Relaxed structures from a DFT study of interstitial H near the interface of amorphous Al2O3 on amorphous InGaZn4O7

They can include metastable forms and reference structures, such as a clean host or a free molecule. Learned potentials proposed many of the starting structures, and made any amorphous part.

A periodic cell (Al52Ga11HIn11O155Zn44, net moment 1 μB), relaxed in r2SCAN:
274
Lattice="11 0 0 0 11 0 0 0 25.5228" pbc="T T T"
Al 3.651 1.379 0.012
Zn 3.152 4.381 0.147
Zn 0.558 1.312 0.246
O 8.563 7.738 0.161
Al 10.672 4.564 0.343
Zn 5.066 8.598 0.377
Ga 6.62 0.458 0.539
Zn 2.182 7.069 0.467
Zn 10.504 7.909 0.453
In 7.589 5.801 0.647
O 7.023 9.708 0.586
O 3.196 8.876 0.793
O 5.993 7.169 1.407
Zn 8.614 2.249 1.514
O 2.971 5.642 1.467
O 3.966 1.913 1.678
O 10.406 1.522 1.833
O 6.869 1.315 2.149
O 7.695 3.941 2.065
O 10.839 4.453 2.128
O 0.872 7.611 2.093
In 7.74 8.415 2.138
In 5.684 3.128 2.45
Zn 4.487 6.501 2.43
O 8.652 6.538 2.51
Zn 1.3 5.699 2.634
Zn 2.386 8.927 2.675
Zn 10.742 10.866 2.835
O 1.683 10.705 2.943
Ga 3.049 0.967 3.041
O 9.536 9.333 2.969
Zn 0.315 2.762 3.183
O 4.833 4.844 3.367
In 8.909 4.799 3.647
Zn 10.511 7.696 3.574
O 3.791 7.895 3.633
O 6.952 9.542 3.675
O 2.158 2.448 3.776
O 4.402 10.972 3.782
Zn 6.331 0.539 3.875
O 5.473 2.438 4.473
O 1.909 5.478 4.479
Zn 5.25 8.941 4.477
Ga 8.661 9.996 4.627
O 10.171 3.347 4.707
O 10.291 0.153 4.801
In 3.347 3.852 4.771
Zn 5.716 5.75 4.882
O 0.935 8.394 4.858
O 9.927 6.315 5.017
Zn 2.599 7.297 5.104
O 7.544 5.008 5.288
O 7.679 0.416 5.371
Zn 0.993 10.329 5.35
O 6.356 7.393 5.588
Zn 4.346 0.611 5.66
In 0.328 4.817 5.786
O 8.932 8.645 5.845
Zn 9.446 1.586 5.912
Ga 8.134 6.863 5.932
O 4.652 4.655 6.136
O 2.496 0.293 6.152
In 6.469 3.245 6.221
O 5.032 9.788 6.218
In 10.769 7.959 6.636
O 1.864 3.595 6.653
O 3.297 7.729 6.84
Zn 6.648 10.802 6.933
Zn 1.561 1.661 7.043
O 5.44 1.461 7.08
O 8.225 2.467 7.157
Zn 5.401 8.17 7.271
Zn 2.948 9.639 7.347
O 0.594 6.18 7.444
O 0.823 9.559 7.4
O 10.74 1.496 7.584
O 8.747 6.872 7.749
Zn 4.701 5.119 8.018
O 6.266 4.034 8.248
Zn 2.38 6.81 8.232
O 6.76 9.581 8.422
Zn 9.731 2.879 8.537
Ga 2 3.852 8.525
Zn 4.261 1.198 8.591
O 5.611 6.759 8.556
Zn 0.081 10.854 8.63
Zn 7.018 2.332 8.799
O 2.591 2.136 8.9
Zn 7.317 5.626 8.868
Zn 10.258 5.727 8.948
O 3.882 10.312 8.934
O 3.129 5.138 9.155
In 8.37 8.502 9.169
O 0.418 4.012 9.414
O 8.812 4.473 9.351
O 9.546 10.145 9.679
O 2.362 7.745 9.855
O 5.713 1.389 9.953
O 8.59 2.043 10.073
Zn 5.71 10.226 10.075
O 10.435 7.161 10.247
O 1.182 10.98 10.252
O 7.538 7.076 10.441
Zn 5.536 7.285 10.41
In 2.859 9.619 10.684
Ga 8.584 0.371 10.812
In 2.158 1.71 10.981
Ga 8.442 3.683 11.103
Ga 1.079 7.274 11.051
Zn 3.473 5.118 11.227
O 6.62 3.91 11.349
O 4.774 8.848 11.256
O 7.21 10.333 11.324
Ga 5.429 2.482 11.39
Zn 0.422 4.407 11.37
Zn 10.806 9.996 11.402
O 3.727 3.197 11.548
Zn 8.992 6.949 11.742
O 3.487 0.322 11.82
O 9.621 4.946 11.841
O 1.705 5.783 12.047
O 4.944 6.142 11.953
O 1.2 8.819 12.045
O 9.786 0.421 12.192
O 0.733 2.671 12.162
O 9.406 8.646 12.654
Zn 6.483 5.312 12.762
O 8.462 2.645 12.878
Zn 4.737 7.846 12.981
Zn 7.749 9.578 13.014
O 5.647 1.623 13.126
Ga 10.19 1.987 13.125
Al 4.127 0.541 13.417
O 8.008 6.232 13.612
Zn 0.02 8.592 13.686
Zn 9.674 5.285 13.789
O 3.01 7.538 13.87
Zn 4.307 3.279 14.013
Al 2.001 6.081 14.006
Ga 7.115 2.429 14.102
Zn 1.578 2.693 14.138
O 6.341 8.316 14.105
O 2.722 4.439 14.217
O 0.219 6.675 14.224
O 3.203 1.673 14.298
O 6.185 4.077 14.321
O 4.23 9.988 14.327
O 0.209 1.253 14.416
O 10.529 3.731 14.386
O 7.214 10.629 14.597
O 1.242 9.628 14.836
Al 2.862 8.926 14.93
Al 7.577 7.312 14.965
Al 5.789 9.756 15.242
Al 0.37 0.002 15.551
O 7.795 1.889 15.755
O 9.043 7.828 15.844
Al 8.13 0.181 15.964
Al 5.892 4.774 16.04
O 4.355 5.708 15.992
O 1.828 6.022 15.981
Al 0.186 6.713 16.049
O 9.716 10.424 15.953
O 4.586 3.257 16.138
Al 10.753 3.774 16.104
Al 2.967 4.443 16.122
O 1.49 3.263 16.249
O 6.846 6.365 16.24
O 5.323 0.162 16.54
O 10.098 5.42 16.583
O 3.191 8.424 16.58
O 6.349 8.895 16.695
O 7.384 4.147 16.975
Al 9.731 8.968 16.965
O 0.901 0.532 17.063
Al 4.828 1.787 17.078
O 0.331 8.195 17.065
O 9.846 2.857 17.234
Al 3.502 6.505 17.383
Al 1.61 2.001 17.514
Al 7.951 2.529 17.514
Al 8.519 5.387 17.513
O 7.73 0.009 17.714
Al 6.416 7.461 17.794
Al 1.924 8.662 17.813
O 3.279 1.534 17.92
O 3.065 4.738 17.907
Al 6.069 10.244 17.962
O 6.154 2.323 18.192
O 5.016 6.562 18.426
O 7.772 6.606 18.578
O 2.417 7.207 18.615
O 9.471 9.425 18.668
O 2.209 10.038 18.837
O 1.085 2.942 18.914
O 8.773 1.898 19.09
Al 10.182 3.073 19.083
O 9.159 4.576 19.076
O 5.987 8.824 19.08
Al 8.927 0.135 19.226
Al 3.317 0.348 19.237
O 5.074 0.122 19.313
Al 2.499 4.19 19.45
Al 5.726 3.092 19.702
O 3.923 3.105 20.061
O 6.444 4.684 20.052
O 1.13 5.298 20.053
Al 8.182 5.621 20.141
Al 5.186 5.931 20.066
Al 9.998 8.496 20.06
O 0.724 8.41 20.153
O 10.671 0.244 20.256
Al 2.021 6.968 20.322
Al 1.18 10.141 20.416
O 9.348 6.979 20.47
O 3.558 5.588 20.617
Al 5.034 8.642 20.565
O 7.749 10.808 20.555
Al 6.09 0.338 20.836
O 2.448 0.424 20.791
O 10.515 3.024 20.931
O 3.304 8.343 20.975
O 5.865 2.055 21.133
O 5.847 7.153 21.189
Al 0.573 4.348 21.392
O 9.504 9.172 21.646
Al 10.736 1.42 21.652
O 5.296 9.985 21.661
Al 4.196 2.625 21.805
O 2.2 3.734 22.008
O 8.362 5.55 22.029
O 1.824 6.646 22.133
Al 9.024 7.292 22.192
Al 8.395 10.471 22.223
O 0.942 10.069 22.365
O 9.247 1.1 22.534
Al 3.278 5.342 22.481
Al 2.342 0.31 22.587
O 4.705 4.093 22.729
Al 2.962 8.068 22.749
O 3.938 1.161 22.791
O 1.058 1.62 22.92
O 10.806 4.783 22.945
O 6.838 0.31 23.005
O 7.623 7.909 23.024
Al 5.954 7.215 23.087
O 4.195 6.824 23.151
O 7.61 3.356 23.266
Al 9.004 4.549 23.292
O 10.434 7.486 23.282
Al 10.612 9.306 23.384
Al 5.069 10.554 23.387
Al 7.904 1.641 23.536
O 3.258 9.837 23.478
Al 1.631 3.241 23.726
Al 0.827 6.361 23.668
Al 6.091 4.204 23.798
O 8.955 9.94 23.902
O 2.231 5.078 24.042
O 5.747 8.857 24.1
O 6.462 5.846 24.226
O 1.941 7.859 24.242
Al 7.697 8.874 24.561
O 3.082 2.796 24.725
Al 2.126 9.59 25.006
O 5.043 0.383 25.09
O 0.457 3.159 25.131
O 9.074 4.689 25.085
O 0.301 9.547 25.094
O 7.899 1.573 25.289
O 2.193 0.366 25.428
O 0.334 6.136 25.434
H 6.649 2.905 25.509
O 5.861 3.488 25.456

A periodic cell (Al52Ga11HIn11O155Zn44, charge -1), relaxed in r2SCAN:
274
Lattice="11 0 0 0 11 0 0 0 25.5228" pbc="T T T"
Al 3.603 1.364 0.041
O 5.438 3.601 0.049
Zn 3.558 4.317 0.062
Zn 0.598 1.368 0.205
O 8.566 7.772 0.168
Ga 6.603 0.51 0.439
Al 10.637 4.579 0.363
Zn 2.266 6.957 0.357
Zn 5.047 8.784 0.374
In 7.489 5.961 0.503
Zn 10.536 7.883 0.479
O 7.051 9.764 0.533
O 3.158 8.855 0.766
O 3.043 5.596 1.409
O 5.945 7.439 1.44
Zn 8.68 2.044 1.562
O 3.903 1.878 1.697
H 6.752 5.042 1.746
O 10.548 1.496 1.856
O 6.732 1.266 2.07
O 10.895 4.466 2.141
O 0.902 7.587 2.076
In 7.748 8.48 2.136
In 5.852 3.231 2.274
Zn 4.537 6.511 2.357
Zn 1.398 5.686 2.573
Zn 2.388 8.87 2.635
O 8.002 3.389 2.684
O 8.835 6.698 2.692
Zn 10.803 10.856 2.836
O 9.548 9.406 2.957
Ga 3.076 0.95 3.06
O 1.73 10.647 3.079
Zn 0.351 2.777 3.199
O 4.89 4.872 3.336
Zn 10.475 7.671 3.509
O 3.818 7.886 3.624
In 9.003 4.836 3.691
O 6.976 9.583 3.696
Zn 6.338 0.601 3.836
O 4.428 10.959 3.82
O 2.178 2.408 3.855
O 5.425 2.487 4.432
O 1.989 5.451 4.443
Zn 5.246 8.991 4.437
In 3.483 3.826 4.648
Ga 8.685 10.028 4.623
O 10.328 0.163 4.826
O 10.305 3.365 4.789
Zn 5.754 5.792 4.836
O 0.948 8.366 4.817
O 9.999 6.292 5.144
Zn 2.634 7.281 5.068
Zn 1.079 10.319 5.241
O 7.579 5.063 5.313
O 7.694 0.459 5.351
O 6.378 7.42 5.584
Zn 4.369 0.632 5.665
In 0.449 4.833 5.79
O 8.954 8.657 5.836
Zn 9.486 1.635 5.87
Ga 8.157 6.875 5.932
O 4.676 4.688 6.096
O 2.517 0.295 6.172
In 6.495 3.275 6.152
O 5.034 9.793 6.225
In 10.807 7.951 6.58
O 1.912 3.602 6.696
O 3.305 7.717 6.824
Zn 6.668 10.801 6.888
Zn 1.552 1.687 6.973
O 5.471 1.482 7.08
O 8.245 2.5 7.117
Zn 5.404 8.158 7.231
Zn 2.961 9.632 7.327
O 0.856 9.523 7.405
O 0.637 6.191 7.47
O 10.76 1.509 7.595
O 8.75 6.888 7.764
Zn 4.713 5.129 7.97
O 6.284 4.05 8.209
Zn 2.405 6.817 8.236
O 6.783 9.617 8.41
Zn 9.726 2.884 8.514
Ga 2.025 3.844 8.548
O 5.618 6.771 8.543
Zn 4.261 1.192 8.565
Zn 0.11 10.845 8.592
Zn 7 2.327 8.733
Zn 7.332 5.633 8.831
O 2.615 2.135 8.932
Zn 10.278 5.741 8.933
O 3.894 10.307 8.925
In 8.371 8.513 9.145
O 3.167 5.132 9.155
O 8.832 4.483 9.335
O 0.436 4.022 9.423
O 9.562 10.145 9.655
O 5.714 1.397 9.935
O 2.403 7.723 9.878
O 8.572 2.047 10.04
Zn 5.718 10.233 10.049
O 1.193 10.972 10.238
O 10.456 7.154 10.258
O 7.547 7.088 10.429
Zn 5.544 7.292 10.394
In 2.87 9.62 10.668
Ga 8.59 0.374 10.777
In 2.16 1.705 10.982
Ga 8.44 3.685 11.071
Ga 1.099 7.27 11.056
Zn 3.486 5.123 11.207
O 4.788 8.856 11.249
O 6.623 3.914 11.335
O 7.218 10.341 11.304
Ga 5.438 2.481 11.374
Zn 0.42 4.412 11.367
Zn 10.811 9.992 11.373
O 3.742 3.204 11.584
Zn 8.998 6.953 11.725
O 3.49 0.32 11.813
O 9.614 4.94 11.833
O 4.951 6.15 11.942
O 1.713 5.776 12.049
O 1.204 8.823 12.038
O 9.796 0.43 12.153
O 0.737 2.673 12.157
O 9.403 8.652 12.643
Zn 6.487 5.314 12.747
O 8.457 2.641 12.862
Zn 4.732 7.85 12.967
Zn 7.743 9.582 12.995
O 5.649 1.616 13.113
Ga 10.185 1.986 13.106
Al 4.128 0.541 13.41
O 8.005 6.234 13.602
Zn 0.017 8.595 13.671
Zn 9.666 5.284 13.779
O 3.008 7.536 13.866
Zn 4.291 3.286 13.967
Al 1.998 6.077 14.004
Ga 7.11 2.43 14.089
Zn 1.569 2.687 14.136
O 6.337 8.321 14.089
O 2.711 4.436 14.216
O 0.214 6.678 14.214
O 3.198 1.671 14.284
O 6.173 4.076 14.303
O 4.224 9.986 14.318
O 0.195 1.248 14.401
O 10.525 3.733 14.377
O 7.21 10.629 14.584
O 1.236 9.63 14.823
Al 2.855 8.925 14.926
Al 7.564 7.313 14.954
Al 5.784 9.757 15.231
Al 0.358 -0.001 15.539
O 7.787 1.889 15.742
O 9.029 7.826 15.832
O 9.705 10.421 15.939
Al 8.12 0.182 15.955
Al 5.879 4.771 16.024
O 4.338 5.701 15.988
O 1.816 6.016 15.975
Al 0.179 6.713 16.039
O 4.576 3.252 16.121
Al 10.746 3.777 16.095
Al 2.963 4.429 16.118
O 1.482 3.257 16.238
O 6.818 6.368 16.22
O 5.316 0.164 16.526
O 10.088 5.423 16.572
O 3.176 8.423 16.575
O 6.339 8.895 16.683
O 0.887 0.534 17.048
O 7.376 4.151 16.951
O 0.319 8.196 17.049
Al 9.717 8.966 16.954
Al 4.816 1.787 17.068
O 9.836 2.86 17.219
Al 3.486 6.491 17.383
Al 1.599 1.999 17.508
Al 7.941 2.534 17.502
Al 8.511 5.383 17.508
O 7.718 0.008 17.7
Al 6.397 7.459 17.783
Al 1.909 8.657 17.812
O 3.267 1.53 17.909
O 3.052 4.723 17.907
Al 6.057 10.247 17.954
O 6.142 2.331 18.176
O 4.998 6.56 18.42
O 7.757 6.603 18.56
O 2.396 7.196 18.604
O 9.453 9.42 18.652
O 2.192 10.038 18.824
O 1.072 2.937 18.902
O 8.761 1.898 19.068
Al 10.173 3.073 19.076
O 9.138 4.569 19.059
O 5.965 8.824 19.063
Al 8.919 0.136 19.22
Al 3.3 0.348 19.235
O 5.06 0.131 19.3
Al 2.485 4.187 19.464
Al 5.708 3.092 19.692
O 6.425 4.684 20.03
O 1.103 5.295 20.036
Al 9.97 8.482 20.046
O 3.908 3.092 20.067
Al 8.161 5.604 20.139
Al 5.166 5.929 20.064
O 0.699 8.406 20.128
O 10.644 0.25 20.241
Al 1.997 6.957 20.314
Al 1.151 10.139 20.41
O 9.328 6.961 20.456
O 7.73 10.818 20.535
O 3.541 5.572 20.608
Al 5.018 8.641 20.552
Al 6.078 0.347 20.832
O 2.417 0.418 20.778
O 10.499 3.033 20.911
O 3.285 8.335 20.952
O 5.871 2.064 21.118
O 5.837 7.157 21.172
Al 0.54 4.366 21.395
Al 10.719 1.434 21.644
O 9.459 9.163 21.613
O 5.287 9.986 21.638
Al 4.211 2.62 21.814
O 2.154 3.758 22.01
O 8.35 5.52 22.014
O 1.799 6.635 22.117
Al 9.002 7.275 22.182
Al 8.388 10.495 22.203
O 0.909 10.062 22.344
O 9.218 1.126 22.505
Al 3.256 5.324 22.493
Al 2.315 0.318 22.58
O 3.935 1.139 22.746
Al 2.938 8.065 22.728
O 4.678 4.067 22.765
O 1.033 1.621 22.901
O 10.771 4.792 22.947
O 6.826 0.325 23.005
O 7.614 7.87 23.049
O 4.171 6.827 23.122
Al 5.929 7.209 23.075
Al 8.943 4.556 23.336
O 10.418 7.478 23.251
O 7.547 3.351 23.38
Al 10.594 9.289 23.376
Al 5.037 10.557 23.362
O 3.223 9.832 23.453
Al 7.914 1.643 23.579
Al 0.803 6.346 23.658
Al 1.581 3.28 23.752
O 8.949 9.94 23.858
Al 5.995 4.132 23.971
O 2.253 5.081 24.068
O 5.729 8.873 24.066
O 6.416 5.825 24.17
O 1.917 7.85 24.213
Al 7.684 8.906 24.544
O 2.929 2.712 24.738
Al 2.087 9.561 24.999
O 4.99 0.364 25.063
O 0.322 3.165 25.079
O 9.038 4.764 25.114
O 0.269 9.51 25.079
O 8.048 1.467 25.305
O 0.327 6.133 25.423
O 2.163 0.311 25.451

A periodic cell (Al52Ga11HIn11O155Zn44, net moment 1 μB), relaxed in r2SCAN:
274
Lattice="11 0 0 0 11 0 0 0 25.5228" pbc="T T T"
Al 3.613 1.353 0.039
Zn 3.553 4.394 0.028
Zn 0.556 1.324 0.152
O 5.496 3.877 0.151
O 8.56 7.75 0.165
Al 10.675 4.575 0.335
Zn 2.241 6.968 0.371
Zn 10.517 7.898 0.43
Zn 5.088 8.631 0.37
Ga 6.641 0.497 0.486
In 7.56 5.814 0.648
O 7.006 9.73 0.568
O 3.207 8.837 0.78
O 2.988 5.596 1.431
O 6.011 7.196 1.423
Zn 8.604 2.239 1.541
O 3.93 1.875 1.698
O 10.478 1.53 1.806
O 7.727 4.008 2.038
O 6.802 1.355 2.103
O 10.847 4.463 2.127
O 0.874 7.598 2.082
In 7.751 8.449 2.112
In 5.674 3.205 2.26
Zn 4.458 6.517 2.375
Zn 1.35 5.693 2.575
O 8.713 6.604 2.565
Zn 2.368 8.889 2.623
Zn 10.745 10.878 2.793
O 9.545 9.364 2.945
O 1.687 10.666 3.043
Ga 3.051 0.949 3.056
Zn 0.348 2.773 3.154
O 4.859 4.88 3.323
H 8.76 2.132 3.387
Zn 10.479 7.673 3.518
In 8.944 4.808 3.625
O 3.802 7.906 3.617
O 6.956 9.584 3.642
O 2.164 2.426 3.814
O 4.406 10.98 3.822
Zn 6.307 0.622 3.854
O 5.485 2.515 4.378
O 1.956 5.465 4.439
Zn 5.271 8.953 4.436
Ga 8.653 10.015 4.591
O 10.232 3.378 4.707
In 3.429 3.841 4.676
O 10.293 0.16 4.787
Zn 5.742 5.752 4.825
O 0.926 8.368 4.838
O 9.957 6.301 5.04
Zn 2.611 7.301 5.071
Zn 1.028 10.314 5.224
O 7.672 0.435 5.347
O 7.568 5.011 5.26
O 6.361 7.382 5.561
Zn 4.313 0.529 5.698
In 0.393 4.835 5.753
O 8.925 8.641 5.791
Zn 9.448 1.575 5.901
Ga 8.137 6.859 5.903
O 4.657 4.665 6.095
O 2.459 0.247 6.173
In 6.464 3.242 6.167
O 5.08 9.76 6.2
In 10.756 7.948 6.594
O 1.86 3.589 6.65
O 3.278 7.731 6.825
Zn 6.662 10.797 6.908
O 5.42 1.462 7.034
Zn 1.546 1.66 7.007
O 8.221 2.475 7.124
Zn 5.372 8.154 7.239
O 0.598 6.173 7.428
O 0.786 9.515 7.428
Zn 2.845 9.605 7.397
O 10.731 1.496 7.575
O 8.757 6.89 7.725
Zn 4.701 5.119 7.978
O 6.271 4.041 8.199
Zn 2.372 6.797 8.218
O 6.779 9.613 8.424
Zn 9.725 2.878 8.524
Ga 2.002 3.84 8.514
O 5.612 6.761 8.531
Zn 4.258 1.188 8.566
Zn 0.07 10.852 8.618
Zn 7.013 2.345 8.768
Zn 7.319 5.629 8.838
O 2.587 2.123 8.878
Zn 10.263 5.73 8.934
O 3.872 10.302 8.91
O 3.136 5.131 9.125
In 8.373 8.507 9.151
O 8.812 4.477 9.327
O 0.418 4.014 9.4
O 9.54 10.149 9.674
O 2.369 7.741 9.84
O 5.71 1.397 9.921
O 8.58 2.048 10.052
Zn 5.716 10.231 10.062
O 10.437 7.161 10.232
O 1.184 10.977 10.236
O 7.542 7.076 10.415
Zn 5.538 7.283 10.388
In 2.862 9.616 10.676
Ga 8.578 0.379 10.803
In 2.159 1.706 10.966
Ga 1.083 7.275 11.037
Ga 8.438 3.686 11.086
Zn 3.477 5.118 11.213
O 4.78 8.847 11.237
O 6.617 3.914 11.327
O 7.2 10.357 11.33
Ga 5.425 2.483 11.369
Zn 0.422 4.409 11.359
Zn 10.805 9.999 11.391
O 3.722 3.195 11.503
Zn 8.989 6.953 11.728
O 3.497 0.322 11.8
O 9.619 4.947 11.823
O 4.949 6.146 11.934
O 1.709 5.782 12.028
O 1.204 8.821 12.027
O 0.736 2.673 12.144
O 9.791 0.433 12.171
O 9.41 8.655 12.633
Zn 6.482 5.311 12.753
O 8.463 2.65 12.861
Zn 4.745 7.85 12.969
Zn 7.752 9.585 13.008
O 5.647 1.632 13.108
Ga 10.193 1.994 13.114
Al 4.132 0.541 13.401
O 8.011 6.238 13.594
Zn 0.022 8.594 13.673
Zn 9.675 5.287 13.776
O 3.016 7.538 13.858
Zn 4.316 3.275 14.029
Al 2.007 6.08 14.002
Ga 7.12 2.43 14.093
Zn 1.581 2.696 14.128
O 6.349 8.326 14.089
O 2.73 4.439 14.205
O 0.222 6.678 14.206
O 3.204 1.672 14.275
O 6.191 4.08 14.313
O 4.235 9.99 14.315
O 0.213 1.253 14.399
O 10.532 3.732 14.374
O 7.218 10.641 14.589
O 1.246 9.629 14.819
Al 2.866 8.925 14.924
Al 7.58 7.317 14.955
Al 5.794 9.765 15.235
Al 0.375 0.004 15.538
O 7.803 1.896 15.744
O 9.052 7.831 15.828
O 9.721 10.427 15.942
Al 8.136 0.188 15.959
Al 5.898 4.781 16.036
O 4.351 5.704 15.992
O 1.822 6.016 15.965
Al 0.186 6.719 16.035
O 4.591 3.255 16.131
Al 10.759 3.777 16.094
Al 2.965 4.446 16.123
O 1.496 3.262 16.238
O 6.832 6.376 16.219
O 5.328 0.167 16.533
O 10.103 5.422 16.568
O 3.191 8.423 16.573
O 6.362 8.902 16.685
O 0.912 0.536 17.046
O 7.394 4.157 16.965
Al 9.736 8.971 16.958
Al 4.835 1.79 17.079
O 0.336 8.197 17.054
O 9.852 2.865 17.227
Al 3.513 6.5 17.392
Al 1.617 2.004 17.511
Al 7.959 2.535 17.509
Al 8.54 5.38 17.517
O 7.737 0.021 17.708
Al 6.424 7.464 17.784
Al 1.928 8.661 17.813
O 3.285 1.541 17.92
O 3.067 4.734 17.912
Al 6.078 10.25 17.956
O 6.162 2.333 18.185
O 5.026 6.563 18.423
O 7.785 6.609 18.558
O 2.423 7.206 18.613
O 9.479 9.435 18.66
O 2.213 10.042 18.828
O 1.092 2.943 18.909
O 8.78 1.908 19.083
Al 10.195 3.078 19.087
O 9.171 4.582 19.073
O 5.993 8.829 19.069
Al 8.94 0.146 19.23
Al 3.322 0.351 19.235
O 5.081 0.132 19.305
Al 2.507 4.188 19.468
Al 5.739 3.098 19.7
O 6.453 4.691 20.037
O 3.94 3.104 20.087
O 1.133 5.299 20.054
Al 8.185 5.624 20.138
Al 5.192 5.934 20.066
O 0.728 8.413 20.142
Al 10 8.507 20.058
O 10.673 0.258 20.256
Al 2.023 6.966 20.322
Al 1.181 10.147 20.414
O 9.342 6.991 20.461
O 3.57 5.58 20.622
Al 5.05 8.648 20.562
O 7.758 10.82 20.555
Al 6.1 0.347 20.825
O 2.448 0.425 20.782
O 10.526 3.033 20.929
O 3.318 8.342 20.969
O 5.906 2.065 21.129
O 5.86 7.157 21.179
Al 0.565 4.367 21.409
O 9.514 9.191 21.639
Al 10.741 1.435 21.662
O 5.319 9.993 21.654
Al 4.26 2.627 21.83
O 2.181 3.762 22.029
O 8.365 5.542 22.013
O 1.833 6.644 22.13
Al 9.028 7.292 22.184
Al 8.403 10.494 22.23
O 0.953 10.066 22.355
O 9.242 1.132 22.536
Al 3.284 5.333 22.494
Al 2.353 0.316 22.576
Al 2.977 8.068 22.741
O 3.965 1.146 22.76
O 4.713 4.079 22.797
O 1.067 1.614 22.928
O 6.851 0.324 23.037
O 10.785 4.815 22.951
O 7.634 7.929 23.005
O 4.212 6.822 23.148
Al 5.974 7.212 23.076
Al 8.952 4.578 23.331
O 10.437 7.491 23.27
O 7.553 3.368 23.404
Al 10.617 9.307 23.369
Al 5.076 10.57 23.38
O 3.263 9.842 23.478
Al 7.923 1.656 23.591
Al 0.821 6.355 23.652
Al 1.641 3.266 23.758
O 8.969 9.944 23.895
Al 6.033 4.207 23.991
O 2.277 5.088 24.075
O 5.753 8.862 24.087
O 6.528 5.871 24.201
O 1.944 7.86 24.222
Al 7.7 8.887 24.548
O 3.014 2.734 24.745
Al 2.126 9.563 25.004
O 5.039 0.414 25.08
O 0.387 3.16 25.087
O 9.074 4.748 25.109
O 0.3 9.533 25.082
O 8.047 1.49 25.326
O 0.345 6.141 25.423
O 2.179 0.314 25.487
